Relaxed surfaces of Sc3AsS2 (Immm)

Miller indices refer to the conventional cell with roughly a = 3.8 Å, b = 5.3 Å, c = 11.3 Å. A slab's termination, or an adsorbate's site, needn't be the most stable one. Unless it was free, the lattice is the bulk crystal's, which may come from another functional.

A (103) slab with H added as an adsorbate (3 As, 1 H, 6 S and 9 Sc atoms), relaxed in RPBE with the first 12 atoms held:
19
Lattice="5.364 0 0 -2.682 8.0463 0 0 0 20.2968" pbc="T T F"
As 0 5.365 5.919
S 2.682 2.634 6.133
S 0 0.006 6.184
Sc 0 2.677 6.337
Sc 2.682 5.353 6.39
Sc 0 8.028 6.438
As 0 2.668 8.898
Sc 2.682 2.668 8.898
S 2.682 5.349 8.879
Sc 0 5.385 8.862
S 0 8.034 8.918
Sc 2.682 7.998 8.935
Sc 2.682 5.32 11.373
Sc 0 8.033 11.418
S 0 5.373 11.539
S 2.682 2.682 11.59
Sc 0 2.671 11.712
As 2.682 7.974 11.819
H 0 2.937 13.528

A (103) slab with H added as an adsorbate (3 As, 1 H, 6 S and 9 Sc atoms), relaxed in RPBE with the first 12 atoms held:
19
Lattice="5.364 0 0 -2.682 8.0463 0 0 0 20.2968" pbc="T T F"
As 0 5.365 5.919
S 2.682 2.634 6.133
S 0 0.006 6.184
Sc 0 2.677 6.337
Sc 2.682 5.353 6.39
Sc 0 8.028 6.438
As 0 2.668 8.898
Sc 2.682 2.668 8.898
S 2.682 5.349 8.879
Sc 0 5.385 8.862
S 0 8.034 8.918
Sc 2.682 7.998 8.935
S -0.232 5.447 11.447
Sc -0.005 8.035 11.406
S 2.9 2.58 11.492
Sc 2.429 5.218 11.532
Sc 0.243 2.814 11.595
As 2.676 8.022 11.856
H 1.351 4.057 12.858

A (103) slab with OH added as an adsorbate (3 As, 1 H, 1 O, 6 S and 9 Sc atoms), relaxed in RPBE with the first 12 atoms held:
20
Lattice="5.364 0 0 -2.682 8.0463 0 0 0 20.2968" pbc="T T F"
As 0 5.365 5.919
S 2.682 2.634 6.133
S 0 0.006 6.184
Sc 0 2.677 6.337
Sc 2.682 5.353 6.39
Sc 0 8.028 6.438
As 0 2.668 8.898
Sc 2.682 2.668 8.898
S 2.682 5.349 8.879
Sc 0 5.385 8.862
S 0 8.034 8.918
Sc 2.682 7.998 8.935
Sc 0 8.03 11.399
Sc 0.002 2.7 11.457
S 2.683 2.683 11.594
S 0 5.35 11.575
As 0 0.019 11.825
Sc 2.682 5.347 12.065
O 2.683 5.184 13.939
H 2.666 5.772 14.705

A (103) slab with OH added as an adsorbate (3 As, 1 H, 1 O, 6 S and 9 Sc atoms), relaxed in RPBE with the first 12 atoms held:
20
Lattice="5.364 0 0 -2.682 8.0463 0 0 0 20.2968" pbc="T T F"
As 0 5.365 5.919
S 2.682 2.634 6.133
S 0 0.006 6.184
Sc 0 2.677 6.337
Sc 2.682 5.353 6.39
Sc 0 8.028 6.438
As 0 2.668 8.898
Sc 2.682 2.668 8.898
S 2.682 5.349 8.879
Sc 0 5.385 8.862
S 0 8.034 8.918
Sc 2.682 7.998 8.935
S 0.276 5.456 11.429
Sc 0.01 8.034 11.398
S 2.439 2.567 11.466
Sc -0.271 2.799 11.648
Sc 2.946 5.209 11.617
As -2.671 8.018 11.868
O 3.949 4.062 13.179
H -0.81 4.628 13.691

A (103) slab (3 As, 6 S and 9 Sc atoms), relaxed in RPBE with the first 12 atoms held:
18
Lattice="5.364 0 0 -2.682 8.0463 0 0 0 20.2968" pbc="T T F"
As 0 5.365 5.919
S 2.682 2.634 6.133
S 0 0.006 6.184
Sc 0 2.677 6.337
Sc 2.682 5.353 6.39
Sc 0 8.028 6.438
As 0 2.668 8.898
Sc 2.682 2.668 8.898
S 2.682 5.349 8.879
Sc 0 5.385 8.862
S 0 8.034 8.918
Sc 2.682 7.998 8.935
Sc 2.682 5.357 11.355
Sc 0.001 8.034 11.405
Sc 0 2.661 11.454
S 0 5.336 11.617
S 2.682 2.701 11.668
As 2.683 8.022 11.884

A (010) slab (3 As, 6 S and 9 Sc atoms), relaxed in RPBE:
18
Lattice="3.7978 0 0 0 11.3647 0 0 0 20.264" pbc="T T F"
S 1.899 1.866 7.335
As 1.899 5.682 7.25
S 1.899 9.498 7.335
Sc 0 0 7.594
Sc 0 3.79 7.636
Sc 0 7.575 7.636
As 0 0 10.132
Sc 1.899 1.929 10.132
S 0 3.801 10.132
Sc 1.899 5.682 10.132
S 0 7.564 10.132
Sc 1.899 9.436 10.132
Sc 0 3.79 12.628
Sc 0 7.575 12.628
Sc 0 0 12.67
S 1.899 1.866 12.929
S 1.899 9.498 12.929
As 1.899 5.682 13.014

A (010) slab with H added as an adsorbate (6 As, 1 H, 12 S and 18 Sc atoms), relaxed in RPBE with the first 24 atoms held:
37
Lattice="7.5957 0 0 0 11.3647 0 0 0 20.264" pbc="T T F"
As 1.899 5.682 6
As 5.697 5.682 6
S 1.899 1.866 6.085
S 5.697 1.866 6.085
S 1.899 9.498 6.085
S 5.697 9.498 6.085
Sc 0 0 6.344
Sc 3.798 0 6.344
Sc 0 3.79 6.386
Sc 3.798 3.79 6.386
Sc 0 7.575 6.386
Sc 3.798 7.575 6.386
As 0 0 8.882
As 3.798 0 8.882
Sc 1.899 1.929 8.882
Sc 5.697 1.929 8.882
S 0 3.801 8.882
S 3.798 3.801 8.882
Sc 1.899 5.682 8.882
Sc 5.697 5.682 8.882
S 0 7.564 8.882
S 3.798 7.564 8.882
Sc 1.899 9.436 8.882
Sc 5.697 9.436 8.882
Sc 3.798 0 11.426
Sc 0 3.782 11.386
Sc 3.798 3.801 11.379
Sc 0 7.583 11.386
Sc 3.798 7.564 11.379
Sc 0 0 11.643
S 1.925 1.896 11.613
S 5.67 1.896 11.613
S 1.925 9.469 11.613
S 5.67 9.469 11.613
As 1.892 5.682 11.757
As 5.704 5.682 11.757
H 0 0 13.494

A (010) slab with H added as an adsorbate (6 As, 1 H, 12 S and 18 Sc atoms), relaxed in RPBE with the first 24 atoms held:
37
Lattice="7.5957 0 0 0 11.3647 0 0 0 20.264" pbc="T T F"
As 1.899 5.682 6
As 5.697 5.682 6
S 1.899 1.866 6.085
S 5.697 1.866 6.085
S 1.899 9.498 6.085
S 5.697 9.498 6.085
Sc 0 0 6.344
Sc 3.798 0 6.344
Sc 0 3.79 6.386
Sc 3.798 3.79 6.386
Sc 0 7.575 6.386
Sc 3.798 7.575 6.386
As 0 0 8.882
As 3.798 0 8.882
Sc 1.899 1.929 8.882
Sc 5.697 1.929 8.882
S 0 3.801 8.882
S 3.798 3.801 8.882
Sc 1.899 5.682 8.882
Sc 5.697 5.682 8.882
S 0 7.564 8.882
S 3.798 7.564 8.882
Sc 1.899 9.436 8.882
Sc 5.697 9.436 8.882
Sc 3.797 3.857 11.364
Sc 3.797 7.546 11.39
Sc 7.595 7.596 11.384
Sc 3.797 11.299 11.402
S 2.083 1.884 11.486
S 5.511 1.884 11.486
Sc 7.595 3.564 11.547
Sc 7.595 0.303 11.572
S 1.882 9.511 11.674
S 5.711 9.511 11.674
As 1.859 5.67 11.77
As 5.735 5.67 11.77
H 7.595 1.863 12.913

A (010) slab with OH added as an adsorbate (6 As, 1 H, 1 O, 12 S and 18 Sc atoms), relaxed in RPBE with the first 24 atoms held:
38
Lattice="7.5957 0 0 0 11.3647 0 0 0 20.264" pbc="T T F"
As 1.899 5.682 6
As 5.697 5.682 6
S 1.899 1.866 6.085
S 5.697 1.866 6.085
S 1.899 9.498 6.085
S 5.697 9.498 6.085
Sc 0 0 6.344
Sc 3.798 0 6.344
Sc 0 3.79 6.386
Sc 3.798 3.79 6.386
Sc 0 7.575 6.386
Sc 3.798 7.575 6.386
As 0 0 8.882
As 3.798 0 8.882
Sc 1.899 1.929 8.882
Sc 5.697 1.929 8.882
S 0 3.801 8.882
S 3.798 3.801 8.882
Sc 1.899 5.682 8.882
Sc 5.697 5.682 8.882
S 0 7.564 8.882
S 3.798 7.564 8.882
Sc 1.899 9.436 8.882
Sc 5.697 9.436 8.882
Sc 7.595 0 11.413
Sc 0 3.814 11.375
Sc 3.798 3.781 11.376
Sc 0 7.551 11.375
Sc 3.798 7.583 11.376
S 1.871 1.897 11.606
S 5.723 1.896 11.606
S 1.871 9.468 11.606
S 5.723 9.468 11.606
Sc 3.798 0 11.85
As 1.908 5.682 11.764
As 5.687 5.682 11.764
O 3.795 0 13.726
H 3.688 0 14.682

A (010) slab (6 As, 12 S and 18 Sc atoms), relaxed in RPBE with the first 24 atoms held:
36
Lattice="7.5957 0 0 0 11.3647 0 0 0 20.264" pbc="T T F"
As 1.899 5.682 6
As 5.697 5.682 6
S 1.899 1.866 6.085
S 5.697 1.866 6.085
S 1.899 9.498 6.085
S 5.697 9.498 6.085
Sc 0 0 6.344
Sc 3.798 0 6.344
Sc 0 3.79 6.386
Sc 3.798 3.79 6.386
Sc 0 7.575 6.386
Sc 3.798 7.575 6.386
As 0 0 8.882
As 3.798 0 8.882
Sc 1.899 1.929 8.882
Sc 5.697 1.929 8.882
S 0 3.801 8.882
S 3.798 3.801 8.882
Sc 1.899 5.682 8.882
Sc 5.697 5.682 8.882
S 0 7.564 8.882
S 3.798 7.564 8.882
Sc 1.899 9.436 8.882
Sc 5.697 9.436 8.882
Sc 3.798 0 11.415
Sc 7.595 0 11.42
Sc 0 3.789 11.379
Sc 3.798 3.789 11.379
Sc 0 7.576 11.379
Sc 3.798 7.576 11.379
S 1.897 1.867 11.672
S 5.698 1.867 11.672
S 1.897 9.498 11.672
S 5.698 9.498 11.672
As 1.899 5.682 11.768
As 5.696 5.682 11.768

A (103) slab with N added as an adsorbate (3 As, 1 N, 6 S and 9 Sc atoms), relaxed in RPBE with the first 12 atoms held:
19
Lattice="5.364 0 0 -2.682 8.0463 0 0 0 20.2968" pbc="T T F"
As 0 5.365 5.919
S 2.682 2.634 6.133
S 0 0.006 6.184
Sc 0 2.677 6.337
Sc 2.682 5.353 6.39
Sc 0 8.028 6.438
As 0 2.668 8.898
Sc 2.682 2.668 8.898
S 2.682 5.349 8.879
Sc 0 5.385 8.862
S 0 8.034 8.918
Sc 2.682 7.998 8.935
Sc 2.732 5.26 11.337
Sc 2.337 0.143 11.586
Sc 0.115 2.559 11.593
S 2.834 2.772 11.564
S -0.007 5.341 11.584
As 2.34 7.838 11.869
N 0.871 1.016 12.672

A (103) slab with N added as an adsorbate (3 As, 1 N, 6 S and 9 Sc atoms), relaxed in RPBE with the first 12 atoms held:
19
Lattice="5.364 0 0 -2.682 8.0463 0 0 0 20.2968" pbc="T T F"
As 0 5.365 5.919
S 2.682 2.634 6.133
S 0 0.006 6.184
Sc 0 2.677 6.337
Sc 2.682 5.353 6.39
Sc 0 8.028 6.438
As 0 2.668 8.898
Sc 2.682 2.668 8.898
S 2.682 5.349 8.879
Sc 0 5.385 8.862
S 0 8.034 8.918
Sc 2.682 7.998 8.935
Sc 0.005 7.942 11.405
Sc 2.541 5.245 11.482
S -0.175 5.39 11.524
S 2.951 2.526 11.602
Sc 0.268 2.732 11.584
As 2.694 8.001 11.836
N 1.903 3.572 12.525

A (010) slab with N added as an adsorbate (6 As, 1 N, 12 S and 18 Sc atoms), relaxed in RPBE with the first 24 atoms held:
37
Lattice="7.5957 0 0 0 11.3647 0 0 0 20.264" pbc="T T F"
As 1.899 5.682 6
As 5.697 5.682 6
S 1.899 1.866 6.085
S 5.697 1.866 6.085
S 1.899 9.498 6.085
S 5.697 9.498 6.085
Sc 0 0 6.344
Sc 3.798 0 6.344
Sc 0 3.79 6.386
Sc 3.798 3.79 6.386
Sc 0 7.575 6.386
Sc 3.798 7.575 6.386
As 0 0 8.882
As 3.798 0 8.882
Sc 1.899 1.929 8.882
Sc 5.697 1.929 8.882
S 0 3.801 8.882
S 3.798 3.801 8.882
Sc 1.899 5.682 8.882
Sc 5.697 5.682 8.882
S 0 7.564 8.882
S 3.798 7.564 8.882
Sc 1.899 9.436 8.882
Sc 5.697 9.436 8.882
Sc 0.116 7.664 11.366
Sc 3.682 7.664 11.366
Sc 0.006 11.337 11.412
Sc 3.792 11.337 11.412
S 5.697 1.676 11.561
S 1.899 1.878 11.648
Sc 4.003 3.845 11.555
Sc 7.39 3.845 11.555
S 5.697 9.499 11.639
S 1.899 9.539 11.714
As 1.899 5.672 11.774
As 5.697 6.004 11.767
N 5.697 4.295 12.591

A (010) slab with N added as an adsorbate (6 As, 1 N, 12 S and 18 Sc atoms), relaxed in RPBE with the first 24 atoms held:
37
Lattice="7.5957 0 0 0 11.3647 0 0 0 20.264" pbc="T T F"
As 1.899 5.682 6
As 5.697 5.682 6
S 1.899 1.866 6.085
S 5.697 1.866 6.085
S 1.899 9.498 6.085
S 5.697 9.498 6.085
Sc 0 0 6.344
Sc 3.798 0 6.344
Sc 0 3.79 6.386
Sc 3.798 3.79 6.386
Sc 0 7.575 6.386
Sc 3.798 7.575 6.386
As 0 0 8.882
As 3.798 0 8.882
Sc 1.899 1.929 8.882
Sc 5.697 1.929 8.882
S 0 3.801 8.882
S 3.798 3.801 8.882
Sc 1.899 5.682 8.882
Sc 5.697 5.682 8.882
S 0 7.564 8.882
S 3.798 7.564 8.882
Sc 1.899 9.436 8.882
Sc 5.697 9.436 8.882
S 5.697 2.153 11.418
Sc 0.035 3.82 11.376
Sc 3.763 3.82 11.376
Sc 0.035 7.545 11.376
Sc 3.763 7.545 11.376
S 5.697 9.211 11.418
S 1.899 1.906 11.665
As 5.697 5.682 11.737
S 1.899 9.459 11.665
As 1.899 5.682 11.789
Sc 4.156 0 11.91
Sc 7.238 0 11.91
N 5.697 0 13.054
